Relaxed structures from a DFT study of HF adsorbed on Rh(111)

They can include metastable forms and reference structures, such as a clean host or a free molecule. Learned potentials proposed many of the starting structures, and made any amorphous part.

A slab (FHRh64), relaxed in rev-vdW-DF2 with the first 32 atoms held:
66
Lattice="10.7803 0 0 -5.3901 9.336 0 0 0 22.5" pbc="T T F"
Rh 0 1.556 6
Rh 2.695 1.556 6
Rh 5.39 1.556 6
Rh 8.085 1.556 6
Rh -1.347 3.89 6
Rh 1.347 3.89 6
Rh 4.043 3.89 6
Rh 6.738 3.89 6
Rh -2.695 6.224 6
Rh 0 6.224 6
Rh 2.695 6.224 6
Rh 5.39 6.224 6
Rh -4.043 8.558 6
Rh -1.348 8.558 6
Rh 1.348 8.558 6
Rh 4.043 8.558 6
Rh 1.347 0.778 8.2
Rh 4.043 0.778 8.2
Rh 6.738 0.778 8.2
Rh 9.433 0.778 8.2
Rh 0 3.112 8.2
Rh 2.695 3.112 8.2
Rh 5.39 3.112 8.2
Rh 8.085 3.112 8.2
Rh -1.347 5.446 8.2
Rh 1.347 5.446 8.2
Rh 4.043 5.446 8.2
Rh 6.738 5.446 8.2
Rh -2.695 7.78 8.2
Rh 0 7.78 8.2
Rh 2.695 7.78 8.2
Rh 5.39 7.78 8.2
Rh 2.689 0.003 10.367
Rh 5.384 0.004 10.367
Rh 8.079 0.003 10.367
Rh 10.774 0.003 10.366
Rh 1.342 2.337 10.366
Rh 4.037 2.337 10.366
Rh 6.732 2.337 10.365
Rh 9.427 2.337 10.366
Rh -0.006 4.671 10.367
Rh 2.689 4.672 10.365
Rh 5.384 4.671 10.37
Rh 8.08 4.672 10.365
Rh -1.354 7.005 10.367
Rh 1.342 7.005 10.367
Rh 4.036 7.005 10.366
Rh 6.732 7.005 10.366
Rh -0.008 1.561 12.531
Rh 2.687 1.561 12.532
Rh 5.382 1.56 12.533
Rh 8.077 1.561 12.532
Rh -1.356 3.895 12.532
Rh 1.34 3.894 12.532
Rh 4.032 3.893 12.534
Rh 6.733 3.893 12.533
Rh -2.703 6.229 12.533
Rh -0.008 6.228 12.532
Rh 2.687 6.229 12.533
Rh 5.382 6.231 12.534
Rh -4.051 8.562 12.532
Rh -1.355 8.562 12.532
Rh 1.34 8.563 12.532
Rh 4.035 8.562 12.532
H 5.398 4.646 14.689
F 5.374 4.657 15.639

A slab (FHRh64), relaxed in rev-vdW-DF2 with the first 32 atoms held:
66
Lattice="10.7803 0 0 -5.3901 9.336 0 0 0 22.5" pbc="T T F"
Rh 0 1.556 6
Rh 2.695 1.556 6
Rh 5.39 1.556 6
Rh 8.085 1.556 6
Rh -1.347 3.89 6
Rh 1.347 3.89 6
Rh 4.043 3.89 6
Rh 6.738 3.89 6
Rh -2.695 6.224 6
Rh 0 6.224 6
Rh 2.695 6.224 6
Rh 5.39 6.224 6
Rh -4.043 8.558 6
Rh -1.348 8.558 6
Rh 1.348 8.558 6
Rh 4.043 8.558 6
Rh 1.347 0.778 8.2
Rh 4.043 0.778 8.2
Rh 6.738 0.778 8.2
Rh 9.433 0.778 8.2
Rh 0 3.112 8.2
Rh 2.695 3.112 8.2
Rh 5.39 3.112 8.2
Rh 8.085 3.112 8.2
Rh -1.347 5.446 8.2
Rh 1.347 5.446 8.2
Rh 4.043 5.446 8.2
Rh 6.738 5.446 8.2
Rh -2.695 7.78 8.2
Rh 0 7.78 8.2
Rh 2.695 7.78 8.2
Rh 5.39 7.78 8.2
Rh 2.689 0.003 10.366
Rh 5.384 0.003 10.365
Rh 8.079 0.004 10.367
Rh 10.775 0.003 10.366
Rh 1.341 2.338 10.365
Rh 4.037 2.337 10.37
Rh 6.732 2.338 10.365
Rh 9.427 2.337 10.367
Rh -0.006 4.671 10.367
Rh 2.689 4.672 10.365
Rh 5.385 4.672 10.365
Rh 8.079 4.671 10.367
Rh -1.353 7.006 10.367
Rh 1.342 7.005 10.367
Rh 4.037 7.005 10.366
Rh 6.732 7.005 10.367
Rh -0.007 1.56 12.532
Rh 2.684 1.559 12.534
Rh 5.385 1.559 12.534
Rh 8.077 1.561 12.532
Rh -1.356 3.894 12.533
Rh 1.339 3.895 12.533
Rh 4.034 3.898 12.533
Rh 6.73 3.895 12.533
Rh -2.703 6.229 12.532
Rh -0.008 6.229 12.532
Rh 2.688 6.228 12.532
Rh 5.382 6.229 12.532
Rh -4.051 8.563 12.532
Rh -1.355 8.562 12.533
Rh 1.339 8.563 12.532
Rh 4.035 8.563 12.531
H 4.028 2.36 14.685
F 3.983 2.397 15.634

A slab (FHRh64), relaxed in rev-vdW-DF2 with the first 32 atoms held:
66
Lattice="10.7803 0 0 -5.3901 9.336 0 0 0 22.5" pbc="T T F"
Rh 0 1.556 6
Rh 2.695 1.556 6
Rh 5.39 1.556 6
Rh 8.085 1.556 6
Rh -1.347 3.89 6
Rh 1.347 3.89 6
Rh 4.043 3.89 6
Rh 6.738 3.89 6
Rh -2.695 6.224 6
Rh 0 6.224 6
Rh 2.695 6.224 6
Rh 5.39 6.224 6
Rh -4.043 8.558 6
Rh -1.348 8.558 6
Rh 1.348 8.558 6
Rh 4.043 8.558 6
Rh 1.347 0.778 8.2
Rh 4.043 0.778 8.2
Rh 6.738 0.778 8.2
Rh 9.433 0.778 8.2
Rh 0 3.112 8.2
Rh 2.695 3.112 8.2
Rh 5.39 3.112 8.2
Rh 8.085 3.112 8.2
Rh -1.347 5.446 8.2
Rh 1.347 5.446 8.2
Rh 4.043 5.446 8.2
Rh 6.738 5.446 8.2
Rh -2.695 7.78 8.2
Rh 0 7.78 8.2
Rh 2.695 7.78 8.2
Rh 5.39 7.78 8.2
Rh 2.689 0.003 10.366
Rh 5.384 0.003 10.365
Rh 8.079 0.004 10.367
Rh 10.774 0.003 10.366
Rh 1.341 2.338 10.365
Rh 4.037 2.337 10.37
Rh 6.732 2.338 10.365
Rh 9.427 2.337 10.367
Rh -0.006 4.671 10.367
Rh 2.689 4.672 10.365
Rh 5.385 4.672 10.366
Rh 8.079 4.671 10.367
Rh -1.353 7.006 10.367
Rh 1.342 7.005 10.367
Rh 4.037 7.005 10.366
Rh 6.732 7.005 10.367
Rh -0.007 1.56 12.532
Rh 2.684 1.559 12.534
Rh 5.385 1.559 12.534
Rh 8.077 1.561 12.532
Rh -1.356 3.894 12.533
Rh 1.34 3.895 12.533
Rh 4.034 3.898 12.534
Rh 6.73 3.895 12.533
Rh -2.703 6.229 12.532
Rh -0.008 6.229 12.533
Rh 2.688 6.228 12.532
Rh 5.382 6.229 12.532
Rh -4.051 8.563 12.532
Rh -1.355 8.562 12.533
Rh 1.339 8.563 12.532
Rh 4.035 8.563 12.531
H 4.045 2.328 14.685
F 4.042 2.317 15.636

A slab (FHRh64), relaxed in rev-vdW-DF2 with the first 32 atoms held:
66
Lattice="10.7803 0 0 -5.3901 9.336 0 0 0 22.5" pbc="T T F"
Rh 0 1.556 6
Rh 2.695 1.556 6
Rh 5.39 1.556 6
Rh 8.085 1.556 6
Rh -1.347 3.89 6
Rh 1.347 3.89 6
Rh 4.043 3.89 6
Rh 6.738 3.89 6
Rh -2.695 6.224 6
Rh 0 6.224 6
Rh 2.695 6.224 6
Rh 5.39 6.224 6
Rh -4.043 8.558 6
Rh -1.348 8.558 6
Rh 1.348 8.558 6
Rh 4.043 8.558 6
Rh 1.347 0.778 8.2
Rh 4.043 0.778 8.2
Rh 6.738 0.778 8.2
Rh 9.433 0.778 8.2
Rh 0 3.112 8.2
Rh 2.695 3.112 8.2
Rh 5.39 3.112 8.2
Rh 8.085 3.112 8.2
Rh -1.347 5.446 8.2
Rh 1.347 5.446 8.2
Rh 4.043 5.446 8.2
Rh 6.738 5.446 8.2
Rh -2.695 7.78 8.2
Rh 0 7.78 8.2
Rh 2.695 7.78 8.2
Rh 5.39 7.78 8.2
Rh 2.689 0.004 10.367
Rh 5.384 0.002 10.364
Rh 8.079 0.004 10.367
Rh 10.774 0.003 10.366
Rh 1.342 2.337 10.367
Rh 4.037 2.338 10.368
Rh 6.731 2.337 10.367
Rh 9.426 2.337 10.367
Rh -0.006 4.671 10.367
Rh 2.688 4.672 10.364
Rh 5.384 4.671 10.368
Rh 8.081 4.672 10.364
Rh -1.353 7.005 10.367
Rh 1.342 7.005 10.367
Rh 4.037 7.005 10.367
Rh 6.732 7.005 10.367
Rh -0.008 1.56 12.532
Rh 2.687 1.56 12.534
Rh 5.383 1.558 12.532
Rh 8.077 1.561 12.534
Rh -1.356 3.894 12.532
Rh 1.34 3.894 12.532
Rh 4.032 3.896 12.533
Rh 6.732 3.896 12.533
Rh -2.703 6.228 12.532
Rh -0.008 6.228 12.532
Rh 2.688 6.228 12.532
Rh 5.382 6.229 12.534
Rh -4.051 8.563 12.532
Rh -1.355 8.562 12.532
Rh 1.339 8.563 12.532
Rh 4.035 8.562 12.532
H 5.355 3.124 14.694
F 5.365 3.12 15.644

A slab (FHRh64), relaxed in rev-vdW-DF2 with the first 32 atoms held:
66
Lattice="10.7803 0 0 -5.3901 9.336 0 0 0 22.5" pbc="T T F"
Rh 0 1.556 6
Rh 2.695 1.556 6
Rh 5.39 1.556 6
Rh 8.085 1.556 6
Rh -1.347 3.89 6
Rh 1.347 3.89 6
Rh 4.043 3.89 6
Rh 6.738 3.89 6
Rh -2.695 6.224 6
Rh 0 6.224 6
Rh 2.695 6.224 6
Rh 5.39 6.224 6
Rh -4.043 8.558 6
Rh -1.348 8.558 6
Rh 1.348 8.558 6
Rh 4.043 8.558 6
Rh 1.347 0.778 8.2
Rh 4.043 0.778 8.2
Rh 6.738 0.778 8.2
Rh 9.433 0.778 8.2
Rh 0 3.112 8.2
Rh 2.695 3.112 8.2
Rh 5.39 3.112 8.2
Rh 8.085 3.112 8.2
Rh -1.347 5.446 8.2
Rh 1.347 5.446 8.2
Rh 4.043 5.446 8.2
Rh 6.738 5.446 8.2
Rh -2.695 7.78 8.2
Rh 0 7.78 8.2
Rh 2.695 7.78 8.2
Rh 5.39 7.78 8.2
Rh 2.689 0.004 10.367
Rh 5.385 0.004 10.366
Rh 8.08 0.003 10.366
Rh 10.774 0.003 10.365
Rh 1.342 2.338 10.365
Rh 4.037 2.337 10.367
Rh 6.732 2.338 10.366
Rh 9.427 2.337 10.37
Rh -0.005 4.671 10.366
Rh 2.689 4.671 10.367
Rh 5.385 4.671 10.367
Rh 8.079 4.672 10.365
Rh -1.353 7.005 10.366
Rh 1.342 7.005 10.367
Rh 4.037 7.006 10.367
Rh 6.732 7.005 10.367
Rh -0.004 1.559 12.533
Rh 2.687 1.561 12.532
Rh 5.383 1.56 12.532
Rh 8.075 1.56 12.534
Rh -1.356 3.898 12.534
Rh 1.34 3.895 12.533
Rh 4.035 3.894 12.533
Rh 6.73 3.895 12.533
Rh -2.702 6.228 12.532
Rh -0.008 6.229 12.532
Rh 2.688 6.228 12.532
Rh 5.382 6.229 12.533
Rh -4.051 8.563 12.532
Rh -1.355 8.563 12.531
Rh 1.34 8.563 12.532
Rh 4.035 8.562 12.533
H -1.308 2.351 14.691
F -1.31 2.385 15.641
